Relaxed structures from a DFT study of interstitial C near the interface of SiO2 on the polar faces of 4H-SiC

They can include metastable forms and reference structures, such as a clean host or a free molecule. Learned potentials proposed many of the starting structures, and made any amorphous part.

A periodic cell (C92H8O63Si120, charge +2), relaxed in HSE06:
283
Lattice="11.0972 0 0 -0.4268 11.089 0 -0.8096 0.6209 25.9901" pbc="T T T"
C 4.07 4.632 0.51
C 4.964 1.629 0.644
C 3.177 7.623 0.644
C 0.976 5.3 0.739
C 6.164 6.861 0.714
C 8.279 9.041 0.698
C 10.867 0.118 0.777
C 7.977 1.047 0.755
C 1.902 2.38 0.772
C 10.025 3.052 0.807
C 7.044 3.891 0.798
C 9.19 6.071 0.825
C 0.192 8.29 0.821
C 5.325 9.814 0.782
C 2.336 10.563 0.769
Si 3.647 2.892 1.23
Si 2.76 5.848 1.18
Si 5.746 5.128 1.302
Si 4.887 8.084 1.339
Si 7.048 10.328 1.285
Si 1.474 0.661 1.389
Si 6.612 2.176 1.368
Si 0.619 3.577 1.398
Si 8.748 4.32 1.409
Si 7.861 7.327 1.353
Si 1.906 8.82 1.352
Si 9.989 9.503 1.38
Si 4.054 11.043 1.361
Si 9.648 1.365 1.513
Si -0.218 6.585 1.451
C 2.758 5.838 3.14
C 3.632 2.893 3.169
C 5.736 5.109 3.209
C 7.883 7.319 3.244
C 4.887 8.07 3.229
C 1.913 8.802 3.244
C 7.043 10.31 3.208
C 4.048 11.033 3.247
C 1.478 0.665 3.273
C 6.604 2.15 3.257
C 0.627 3.605 3.28
C 8.744 4.354 3.285
C -0.216 6.568 3.307
C 10.005 9.52 3.269
C 9.611 1.387 3.352
Si 5.318 3.384 3.849
Si 2.349 4.119 3.826
Si 4.456 6.336 3.828
Si 6.601 8.568 3.842
Si 6.18 0.428 3.869
Si 3.196 1.174 3.854
Si 0.219 1.892 3.93
Si 8.307 2.631 3.904
Si 10.453 4.84 3.904
Si 7.445 5.593 3.861
Si 1.503 7.068 3.857
Si 9.587 7.802 3.893
Si 3.615 9.305 3.865
Si 0.625 10.023 3.88
Si 8.734 10.75 3.908
C 2.344 4.116 5.749
C 4.461 6.334 5.743
C 6.176 0.416 5.77
C 3.19 1.166 5.763
C 0.206 1.891 5.811
C 8.302 2.628 5.793
C 5.318 3.375 5.758
C 10.446 4.842 5.792
C 7.448 5.59 5.765
C 1.494 7.066 5.761
C 9.589 7.801 5.784
C 6.599 8.558 5.751
C 3.613 9.299 5.766
C 0.626 10.023 5.78
C 8.73 10.754 5.797
Si 1.488 0.66 6.397
Si 9.585 1.396 6.399
Si 6.591 2.138 6.388
Si 3.617 2.883 6.382
Si 0.639 3.619 6.394
Si 8.732 4.356 6.386
Si 5.737 5.101 6.369
Si 2.765 5.836 6.378
Si -0.218 6.571 6.38
Si 7.874 7.318 6.372
Si 4.889 8.061 6.364
Si 1.911 8.792 6.383
Si 10.016 9.526 6.395
Si 7.02 10.274 6.394
Si 4.042 11.021 6.386
C 1.484 0.66 8.294
C 9.581 1.396 8.292
C 6.587 2.13 8.291
C 3.615 2.874 8.289
C 0.634 3.616 8.293
C 8.731 4.35 8.281
C 5.736 5.096 8.274
C 2.758 5.833 8.283
C -0.223 6.569 8.275
C 7.872 7.317 8.269
C 4.887 8.059 8.267
C 1.907 8.789 8.283
C 10.015 9.528 8.287
C 7.016 10.274 8.293
C 4.038 11.016 8.293
Si 7.874 0.909 8.917
Si 4.886 1.645 8.939
Si 1.914 2.387 8.915
Si 10.021 3.116 8.896
Si 7.016 3.853 8.879
Si 4.027 4.596 8.899
Si 1.054 5.34 8.909
Si 9.159 6.083 8.869
Si 6.16 6.829 8.876
Si 3.188 7.559 8.902
Si 0.198 8.291 8.896
Si 8.3 9.045 8.889
Si 5.309 9.778 8.913
Si 2.335 10.514 8.906
Si -0.657 11.257 8.898
C 7.875 0.909 10.833
C 1.914 2.389 10.826
C 10.023 3.105 10.81
C 7.012 3.846 10.776
C 4.017 4.592 10.813
C 1.05 5.333 10.823
C 9.149 6.075 10.765
C 6.155 6.829 10.78
C 3.189 7.558 10.814
C 0.191 8.279 10.793
C 8.295 9.052 10.794
C 5.305 9.778 10.826
C 2.329 10.513 10.804
C -0.66 11.256 10.794
C 4.886 1.642 10.883
Si 8.726 4.337 11.326
Si 5.73 5.089 11.328
Si 7.871 7.323 11.333
Si 1.476 0.658 11.391
Si 9.588 1.382 11.437
Si 0.629 3.608 11.439
Si 2.756 5.841 11.437
Si -0.247 6.553 11.406
Si 4.886 8.061 11.45
Si 1.897 8.789 11.403
Si 10.018 9.527 11.383
Si 7.007 10.275 11.436
Si 6.609 2.137 11.472
Si 3.603 2.884 11.494
Si 4.019 10.988 11.476
C 8.705 4.335 13.227
C 5.738 5.089 13.229
C 1.475 0.657 13.268
C 2.768 5.855 13.345
C -0.271 6.524 13.312
C 7.872 7.319 13.26
C 1.876 8.789 13.279
C 10.014 9.518 13.26
C 7.002 10.279 13.335
C 9.599 1.371 13.382
C 6.628 2.14 13.421
C 0.61 3.599 13.361
C 4.897 8.058 13.397
C 4.005 10.968 13.408
C 3.602 2.909 13.475
Si 7.447 5.588 13.498
Si 0.221 1.855 13.898
Si 10.366 4.809 13.939
Si 4.501 6.32 13.914
Si 1.43 7.078 13.893
Si 9.598 7.794 13.856
Si 0.613 10.015 13.866
Si 8.728 10.717 13.916
Si 6.139 0.408 13.992
Si 3.158 1.135 13.957
Si 8.369 2.658 14.009
Si 5.364 3.398 13.969
Si 2.27 4.184 14.022
Si 6.616 8.554 13.961
Si 3.538 9.213 14.03
H 1.265 7.155 15.338
O 4.772 6.162 15.528
O 9.485 7.904 15.481
O 0.658 10.161 15.519
O 6.018 0.462 15.609
O 2.904 1.018 15.587
O 5.601 3.683 15.576
O 1.949 4.482 15.621
O 6.958 8.558 15.581
O 3.303 8.946 15.646
O 8.738 10.484 15.553
O 0.396 1.581 15.674
C 9.168 3.146 15.732
C 9.971 4.229 15.679
Si 8.45 8.982 16.137
Si 1.56 0.433 16.25
H -0.419 1.775 16.276
H -0.501 4.418 16.545
Si 5.162 4.931 16.519
O 9.39 2.254 16.811
Si 2.366 5.132 17.062
O 2.416 6.744 17.057
Si 3.051 8.235 17.103
Si 5.979 0.744 17.189
O 3.831 4.524 17.331
O 7.037 1.899 17.54
O 4.589 1.393 17.713
O 6.191 5.313 17.687
O 8.687 8.96 17.704
O 4.504 8.146 17.776
O 1.121 11.458 17.84
O 5.917 10.422 17.888
O 2.07 9.109 18.048
Si 8.415 2.337 18.201
O 1.45 4.606 18.277
O 8.578 3.88 18.578
Si 5.473 9.068 18.666
O 8.828 6.529 18.772
Si 8.306 8.043 18.984
Si 1.426 10.276 18.969
Si 4.388 2.205 19.12
O 6.703 8.129 19.086
O 2.834 2.594 19.277
Si 5.737 5.032 19.268
O 5.34 3.47 19.356
O 8.635 1.381 19.481
Si 1.774 3.746 19.634
Si 8.548 5.155 19.581
O 0.004 9.943 19.624
H 4.66 5.914 19.705
O 4.7 9.521 19.984
O 0.366 3.104 20.105
O 4.869 1.15 20.231
O 7.053 5.25 20.185
O 2.409 10.666 20.198
O 8.958 8.647 20.309
O 9.653 4.936 20.72
Si 3.972 10.767 20.681
O 2.365 4.657 20.849
Si 10.072 9.676 20.849
Si 8.726 1.169 21.122
Si -0.616 3.664 21.289
O 9.308 11.013 21.325
O 9.432 2.513 21.677
O 1.041 6.691 21.775
O 7.307 0.928 21.91
O -0.24 8.999 22.078
Si 1.625 5.235 22.184
O 4.499 10.707 22.201
O 0.368 4.213 22.466
Si 0.194 7.625 22.789
Si 5.668 11.564 22.954
O 9.967 6.791 23.237
O 2.527 5.45 23.503
O 5.297 1.609 23.766
O 8.835 4.46 24.131
O 1.153 7.905 24.062
O 4.16 3.704 24.239
O 6.282 10.707 24.16
O 9.74 2.027 24.319
O 5.075 6.005 24.316
O 3.937 8.189 24.288
O 6.667 8.274 24.303
O 2.377 10.106 24.344
O 0.031 11.303 24.342
O 2.701 1.565 24.362
O 8.775 10.351 24.368
Si 9.586 5.876 24.506
Si 3.69 5.169 24.61
Si 4.149 2.198 24.731
Si 5.32 7.522 24.836
Si 2.444 8.56 24.785
Si 7.341 9.694 24.82
Si 1.529 11.334 24.914
Si 9.656 11.637 24.9
Si 8.799 3.12 25.072
O -0.1 5.671 25.32
O 7.448 2.149 25.371
O 8.543 6.759 25.382
H 1.005 3.009 25.668
H 6.266 4.498 25.694
H -0.639 8.862 25.717
H 4.491 10.444 25.677

A periodic cell (C92H8O63Si120, charge +1, net moment 1 μB), relaxed in HSE06:
283
Lattice="11.0972 0 0 -0.4268 11.089 0 -0.8096 0.6209 25.9901" pbc="T T T"
C 4.059 4.632 0.514
C 3.167 7.623 0.639
C 7.963 1.045 0.747
C 4.934 1.632 0.662
C 0.969 5.299 0.736
C 6.155 6.861 0.715
C 8.272 9.03 0.717
C 10.85 0.112 0.783
C 1.886 2.381 0.775
C 10.013 3.05 0.807
C 7.032 3.889 0.793
C 9.184 6.066 0.819
C 0.181 8.289 0.819
C 5.305 9.816 0.796
C 2.317 10.56 0.774
Si 3.627 2.897 1.242
Si 2.751 5.85 1.179
Si 5.735 5.128 1.302
Si 4.875 8.084 1.341
Si 7.034 10.326 1.282
Si 1.458 0.661 1.391
Si 6.596 2.174 1.362
Si 0.606 3.578 1.397
Si 8.737 4.318 1.403
Si -0.226 6.583 1.447
Si 7.853 7.319 1.358
Si 1.895 8.817 1.352
Si 9.98 9.499 1.388
Si 4.034 11.042 1.371
Si 9.633 1.364 1.511
C 2.751 5.841 3.136
C 6.595 2.152 3.249
C 3.62 2.898 3.173
C 5.728 5.11 3.205
C 7.876 7.317 3.244
C 4.878 8.07 3.227
C 1.905 8.803 3.241
C 7.034 10.312 3.204
C 1.468 0.668 3.271
C 9.601 1.389 3.347
C 0.618 3.608 3.277
C 8.735 4.356 3.277
C -0.222 6.57 3.301
C 9.998 9.521 3.271
C 4.036 11.036 3.251
Si 5.31 3.387 3.846
Si 2.34 4.124 3.826
Si 4.449 6.339 3.826
Si 6.593 8.57 3.838
Si 6.171 0.43 3.866
Si 3.185 1.178 3.856
Si 0.21 1.895 3.927
Si 8.298 2.633 3.898
Si 10.445 4.843 3.899
Si 7.437 5.594 3.86
Si 1.496 7.071 3.854
Si 9.581 7.803 3.891
Si 3.607 9.306 3.865
Si 0.619 10.025 3.88
Si 8.726 10.752 3.905
C 2.34 4.123 5.742
C 4.456 6.34 5.735
C 6.594 8.564 5.742
C 6.171 0.421 5.761
C 3.185 1.172 5.759
C 0.201 1.897 5.804
C 8.297 2.634 5.783
C 5.313 3.381 5.75
C 10.442 4.848 5.782
C 7.443 5.595 5.757
C 1.491 7.072 5.753
C 9.585 7.807 5.776
C 3.609 9.304 5.76
C 0.623 10.029 5.775
C 8.726 10.759 5.789
Si 1.484 0.667 6.395
Si 9.581 1.401 6.393
Si 6.587 2.143 6.382
Si 3.612 2.891 6.379
Si 0.635 3.626 6.388
Si 8.728 4.361 6.379
Si 5.733 5.107 6.363
Si 2.762 5.843 6.375
Si -0.219 6.577 6.374
Si 7.869 7.325 6.364
Si 4.885 8.068 6.361
Si 1.909 8.798 6.38
Si 10.013 9.533 6.39
Si 7.016 10.28 6.389
Si 4.038 11.027 6.382
C 1.483 0.67 8.285
C 9.581 1.404 8.277
C 6.585 2.137 8.276
C 3.614 2.884 8.279
C 0.635 3.626 8.278
C 8.732 4.36 8.266
C 5.733 5.106 8.259
C 2.759 5.843 8.274
C -0.218 6.58 8.26
C 7.87 7.33 8.251
C 4.886 8.068 8.257
C 1.909 8.798 8.273
C 10.016 9.539 8.275
C 7.015 10.284 8.281
C 4.037 11.024 8.282
Si 9.162 6.098 8.848
Si 7.876 0.919 8.909
Si 4.883 1.654 8.931
Si 1.913 2.398 8.913
Si 10.026 3.123 8.884
Si 7.013 3.863 8.862
Si 4.027 4.606 8.895
Si 1.055 5.348 8.904
Si 6.16 6.839 8.867
Si 3.188 7.568 8.9
Si 0.201 8.304 8.888
Si 8.301 9.056 8.88
Si 5.309 9.788 8.907
Si 2.335 10.524 8.902
Si -0.657 11.268 8.894
C 7.011 3.859 10.745
C 9.158 6.099 10.726
C 7.881 0.923 10.817
C 1.915 2.404 10.815
C 10.031 3.116 10.783
C 4.021 4.604 10.802
C 1.055 5.343 10.81
C 6.159 6.841 10.764
C 3.193 7.57 10.807
C 0.198 8.297 10.778
C 8.302 9.067 10.776
C 5.31 9.789 10.813
C 2.333 10.525 10.791
C -0.657 11.273 10.781
C 4.883 1.652 10.863
Si 8.735 4.359 11.269
Si 5.736 5.1 11.317
Si 7.879 7.337 11.315
Si 1.48 0.673 11.393
Si 9.596 1.4 11.438
Si 6.604 2.15 11.445
Si 0.629 3.619 11.445
Si 2.76 5.851 11.436
Si -0.239 6.569 11.386
Si 4.891 8.072 11.445
Si 1.901 8.804 11.403
Si 10.025 9.545 11.376
Si 7.015 10.288 11.424
Si 3.602 2.896 11.489
Si 4.022 10.998 11.47
C 8.723 4.368 13.124
C 1.483 0.675 13.247
C 5.751 5.101 13.213
C 7.884 7.334 13.233
C 10.024 9.542 13.245
C 2.777 5.865 13.341
C -0.258 6.546 13.278
C 1.884 8.804 13.276
C 7.015 10.289 13.313
C 9.604 1.399 13.376
C 6.618 2.154 13.374
C 0.608 3.613 13.36
C 4.907 8.068 13.385
C 4.016 10.978 13.394
C 3.603 2.922 13.458
Si 7.467 5.6 13.465
Si 9.613 7.813 13.825
Si 8.348 2.696 13.91
Si 5.363 3.408 13.948
Si 10.368 4.83 13.909
Si 4.514 6.329 13.907
Si 1.436 7.093 13.884
Si 6.631 8.566 13.944
Si 0.624 10.047 13.87
Si 8.737 10.743 13.91
Si 6.154 0.416 13.967
Si 3.162 1.143 13.957
Si 0.236 1.865 13.977
Si 2.268 4.192 14.024
Si 3.547 9.225 14.031
H 1.264 7.152 15.33
O 9.507 7.905 15.447
C 8.914 3.404 15.545
O 4.804 6.166 15.517
O 0.671 10.202 15.511
O 8.738 10.482 15.537
O 6.065 0.445 15.578
O 2.951 1.016 15.58
O 0.435 1.639 15.626
O 5.603 3.678 15.553
O 1.975 4.488 15.627
O 6.979 8.549 15.56
O 3.328 8.928 15.641
C 9.799 4.376 15.663
Si 8.473 8.979 16.115
Si 1.527 0.53 16.212
Si 5.198 4.93 16.504
H 10.222 4.707 16.607
H 10.346 1.775 17.088
Si 2.399 5.124 17.071
O 2.445 6.737 17.057
Si 3.068 8.237 17.109
Si 6.184 0.724 17.158
O 3.877 4.537 17.336
O 7.394 1.751 17.381
O 4.835 1.427 17.727
O 6.254 5.306 17.651
O 8.735 8.903 17.674
O 4.518 8.162 17.797
O 6.035 10.37 17.842
O 1.215 11.478 17.807
O 9.982 1.522 17.943
O 2.065 9.086 18.048
O 1.509 4.585 18.303
Si 8.579 2.137 18.409
O 8.684 3.755 18.558
Si 5.557 9.048 18.648
O 8.925 6.454 18.725
Si 8.374 7.965 18.941
Si 1.468 10.309 18.934
O 6.765 8.057 19.045
Si 4.525 2.202 19.125
Si 5.85 5.03 19.244
O 2.969 2.603 19.262
O 5.464 3.471 19.358
Si 8.66 5.056 19.52
Si 1.87 3.712 19.642
O 0.059 10.009 19.648
H 4.781 5.91 19.705
O 8.169 1.424 19.799
O 4.846 9.547 19.991
O 7.177 5.224 20.144
O 2.504 10.652 20.147
O 0.503 3.028 20.166
O 4.948 1.159 20.27
O 9.042 8.59 20.253
O 9.75 4.848 20.683
Si 4.05 10.763 20.67
Si 10.089 9.677 20.817
O 2.43 4.654 20.861
Si 8.677 1.145 21.298
Si -0.524 3.593 21.299
O 9.251 10.959 21.327
O 9.548 2.442 21.74
O 1.056 6.684 21.763
O -0.233 8.997 22.063
O 7.352 0.926 22.223
Si 1.659 5.235 22.173
O 4.515 10.685 22.217
O 0.422 4.202 22.484
Si 0.202 7.623 22.766
Si 5.622 11.522 23.073
O 9.979 6.785 23.227
O 2.542 5.485 23.505
O 5.222 1.562 23.848
O 1.154 7.913 24.048
O 8.833 4.46 24.132
O 4.127 3.697 24.247
O 9.758 2.032 24.344
O 5.076 5.994 24.329
O 3.937 8.187 24.289
O 6.68 8.243 24.308
O 6.157 10.643 24.305
O 2.626 1.584 24.388
O 2.379 10.117 24.353
O 8.707 10.379 24.363
O -0.002 11.248 24.357
Si 9.594 5.874 24.496
Si 3.682 5.171 24.615
Si 4.081 2.201 24.765
Si 5.318 7.515 24.837
Si 2.441 8.562 24.777
Si 7.312 9.673 24.851
Si 1.498 11.323 24.921
Si 9.631 11.629 24.909
Si 8.796 3.121 25.072
O -0.096 5.664 25.317
O 7.447 2.141 25.363
O 8.558 6.761 25.379
H 0.994 3.011 25.671
H 6.254 4.498 25.689
H -0.649 8.863 25.715
H 4.467 10.447 25.694

A periodic cell (C92H8O63Si120), relaxed in HSE06:
283
Lattice="11.0972 0 0 -0.4268 11.089 0 -0.8096 0.6209 25.9901" pbc="T T T"
C 4.054 4.63 0.511
C 3.163 7.622 0.638
C 7.96 1.044 0.747
C 4.931 1.63 0.663
C 0.966 5.298 0.737
C 6.151 6.859 0.714
C 8.268 9.028 0.716
C 10.846 0.111 0.784
C 1.883 2.379 0.776
C 10.01 3.049 0.807
C 7.029 3.888 0.792
C 9.181 6.065 0.819
C 0.178 8.288 0.818
C 5.302 9.814 0.796
C 2.314 10.559 0.776
Si 3.625 2.895 1.245
Si 2.748 5.849 1.182
Si 5.731 5.126 1.303
Si 4.872 8.083 1.343
Si 7.03 10.325 1.286
Si 1.455 0.66 1.395
Si 6.594 2.173 1.365
Si 0.603 3.577 1.4
Si 8.733 4.317 1.405
Si -0.23 6.582 1.449
Si 7.849 7.318 1.36
Si 1.891 8.816 1.355
Si 9.976 9.497 1.39
Si 4.032 11.041 1.375
Si 9.629 1.363 1.514
C 2.75 5.841 3.135
C 6.593 2.151 3.249
C 3.62 2.897 3.172
C 5.727 5.109 3.204
C 7.874 7.317 3.243
C 4.877 8.069 3.226
C 1.904 8.803 3.241
C 7.032 10.312 3.204
C 1.466 0.667 3.271
C 9.6 1.388 3.346
C 0.617 3.608 3.276
C 8.733 4.356 3.276
C -0.224 6.57 3.301
C 9.996 9.52 3.27
C 4.035 11.035 3.252
Si 2.339 4.124 3.829
Si 4.449 6.338 3.831
Si 6.592 8.57 3.843
Si 6.171 0.43 3.872
Si 3.184 1.177 3.861
Si 0.208 1.895 3.93
Si 8.297 2.633 3.902
Si 5.31 3.386 3.851
Si 10.443 4.843 3.903
Si 7.436 5.593 3.864
Si 1.495 7.069 3.858
Si 9.579 7.802 3.896
Si 3.607 9.305 3.869
Si 0.617 10.024 3.884
Si 8.724 10.751 3.909
C 2.341 4.124 5.739
C 4.459 6.34 5.735
C 6.594 8.565 5.743
C 6.173 0.422 5.764
C 3.185 1.172 5.76
C 0.2 1.897 5.802
C 8.298 2.635 5.782
C 5.315 3.381 5.751
C 10.441 4.849 5.78
C 7.444 5.595 5.756
C 1.492 7.071 5.752
C 9.584 7.807 5.777
C 3.611 9.303 5.76
C 0.622 10.028 5.774
C 8.725 10.76 5.788
Si 1.482 0.666 6.399
Si 9.58 1.401 6.398
Si 6.589 2.145 6.392
Si 3.614 2.892 6.383
Si 0.636 3.627 6.389
Si 8.728 4.362 6.387
Si 5.736 5.107 6.374
Si 2.765 5.843 6.38
Si -0.219 6.578 6.379
Si 7.868 7.325 6.374
Si 4.888 8.066 6.371
Si 1.91 8.798 6.384
Si 10.01 9.534 6.397
Si 7.017 10.279 6.4
Si 4.039 11.026 6.388
C 1.481 0.668 8.282
C 9.579 1.404 8.274
C 6.589 2.14 8.28
C 3.617 2.886 8.274
C 0.638 3.628 8.269
C 8.735 4.361 8.265
C 5.74 5.107 8.263
C 2.765 5.843 8.271
C -0.217 6.583 8.258
C 7.869 7.329 8.253
C 4.891 8.066 8.263
C 1.913 8.8 8.268
C 10.011 9.542 8.276
C 7.017 10.283 8.288
C 4.04 11.023 8.28
Si 7.877 0.92 8.921
Si 4.885 1.654 8.931
Si 1.914 2.398 8.906
Si 10.028 3.123 8.886
Si 7.02 3.868 8.884
Si 4.037 4.607 8.908
Si 1.061 5.349 8.902
Si 9.161 6.101 8.858
Si 6.166 6.834 8.893
Si 3.193 7.568 8.907
Si 0.203 8.312 8.885
Si 8.3 9.049 8.901
Si 5.311 9.786 8.918
Si 2.336 10.526 8.904
Si -0.662 11.271 8.902
C 9.163 6.106 10.722
C 7.88 0.924 10.826
C 4.882 1.651 10.848
C 1.917 2.401 10.794
C 10.042 3.115 10.769
C 7.029 3.864 10.761
C 4.04 4.606 10.804
C 1.065 5.347 10.797
C 6.164 6.835 10.785
C 3.197 7.573 10.809
C 0.204 8.317 10.76
C 8.298 9.05 10.792
C 5.312 9.787 10.82
C 2.334 10.53 10.788
C -0.666 11.28 10.79
Si 8.762 4.37 11.3
Si 1.477 0.677 11.389
Si 6.597 2.158 11.445
Si 0.639 3.617 11.43
Si 5.759 5.097 11.385
Si 2.773 5.847 11.436
Si -0.232 6.589 11.356
Si 7.878 7.31 11.386
Si 1.904 8.809 11.401
Si 10.019 9.547 11.381
Si 7.02 10.283 11.437
Si 9.59 1.418 11.454
Si 3.601 2.895 11.472
Si 4.9 8.066 11.461
Si 4.024 11.001 11.47
C 8.795 4.376 13.114
C 1.473 0.679 13.242
C 5.777 5.089 13.248
C -0.236 6.59 13.212
C 10.02 9.552 13.246
C 0.638 3.612 13.334
C 2.788 5.866 13.335
C 7.886 7.296 13.273
C 1.89 8.816 13.273
C 7.016 10.289 13.325
C 9.585 1.427 13.426
C 6.589 2.159 13.357
C 3.585 2.907 13.408
C 4.914 8.064 13.4
C 4.013 10.979 13.393
Si 10.444 4.877 13.846
Si 7.512 5.536 13.831
Si 9.607 7.811 13.819
Si 3.155 1.148 13.942
Si 8.303 2.738 13.899
Si 4.535 6.309 13.922
Si 1.442 7.098 13.857
Si 0.619 10.052 13.866
Si 8.735 10.751 13.925
Si 6.151 0.423 13.962
Si 0.237 1.884 13.968
Si 5.312 3.411 13.951
Si 2.288 4.186 14.01
Si 6.652 8.546 13.954
Si 3.552 9.223 14.029
H 10.433 4.949 15.316
H 1.244 7.141 15.3
O 9.54 7.92 15.449
C 8.111 3.655 15.507
C 7.704 4.817 15.53
O 4.77 6.17 15.546
O 0.66 10.226 15.507
O 6.051 0.457 15.577
O 2.941 1.032 15.57
O 0.426 1.675 15.626
O 5.25 3.592 15.581
O 2.037 4.459 15.624
O 6.987 8.557 15.579
O 3.311 8.936 15.643
O 8.745 10.483 15.551
Si 8.488 8.972 16.115
Si 1.516 0.555 16.202
Si 5.141 4.915 16.524
H 10.343 1.807 17.076
Si 2.36 5.134 17.073
O 2.366 6.752 17.05
Si 3.031 8.232 17.098
Si 6.154 0.727 17.156
O 7.372 1.745 17.396
O 3.837 4.628 17.447
O 4.813 1.432 17.743
O 6.188 5.274 17.7
O 8.734 8.899 17.681
O 4.476 8.148 17.804
O 5.988 10.37 17.842
O 1.197 11.492 17.802
O 9.963 1.532 17.917
O 2.04 9.096 18.041
O 1.448 4.574 18.289
Si 8.564 2.132 18.41
O 8.666 3.743 18.575
Si 5.52 9.04 18.638
O 8.89 6.453 18.742
Si 8.349 7.966 18.939
Si 1.442 10.315 18.921
O 6.74 8.066 19.041
Si 4.486 2.198 19.138
O 2.924 2.587 19.257
Si 5.798 5.019 19.285
O 5.412 3.462 19.429
Si 8.626 5.051 19.521
Si 1.829 3.707 19.62
O 0.031 10.018 19.639
O 8.172 1.398 19.796
H 4.759 5.911 19.791
O 4.816 9.534 19.991
O 0.468 3.021 20.166
O 7.149 5.206 20.162
O 2.47 10.639 20.152
O 4.904 1.147 20.283
O 9.012 8.595 20.257
O 9.719 4.85 20.691
Si 4.018 10.747 20.669
O 2.397 4.644 20.845
Si 10.071 9.674 20.811
Si 8.664 1.136 21.299
Si -0.554 3.595 21.296
O 9.244 10.956 21.347
O 9.52 2.442 21.747
O 1.05 6.679 21.763
O -0.24 8.99 22.052
O 7.333 0.914 22.217
Si 1.642 5.222 22.163
O 4.495 10.668 22.218
O 0.398 4.2 22.482
Si 0.197 7.621 22.76
Si 5.604 11.508 23.065
O 9.975 6.786 23.229
O 2.532 5.464 23.495
O 5.21 1.549 23.847
O 1.152 7.914 24.041
O 8.829 4.459 24.134
O 9.755 2.032 24.347
O 4.133 3.694 24.251
O 5.065 5.995 24.323
O 3.933 8.189 24.289
O 6.676 8.238 24.309
O 6.148 10.635 24.3
O 2.618 1.586 24.392
O 2.374 10.118 24.355
O 8.7 10.38 24.364
O -0.008 11.245 24.36
Si 9.591 5.873 24.496
Si 3.674 5.166 24.61
Si 4.077 2.197 24.768
Si 5.312 7.513 24.837
Si 2.436 8.563 24.777
Si 7.305 9.671 24.851
Si 1.493 11.323 24.925
Si 9.626 11.628 24.912
Si 8.793 3.12 25.074
O -0.098 5.664 25.316
O 7.443 2.141 25.362
O 8.556 6.76 25.379
H 0.992 3.012 25.672
H 6.25 4.495 25.688
H -0.652 8.863 25.714
H 4.464 10.447 25.694
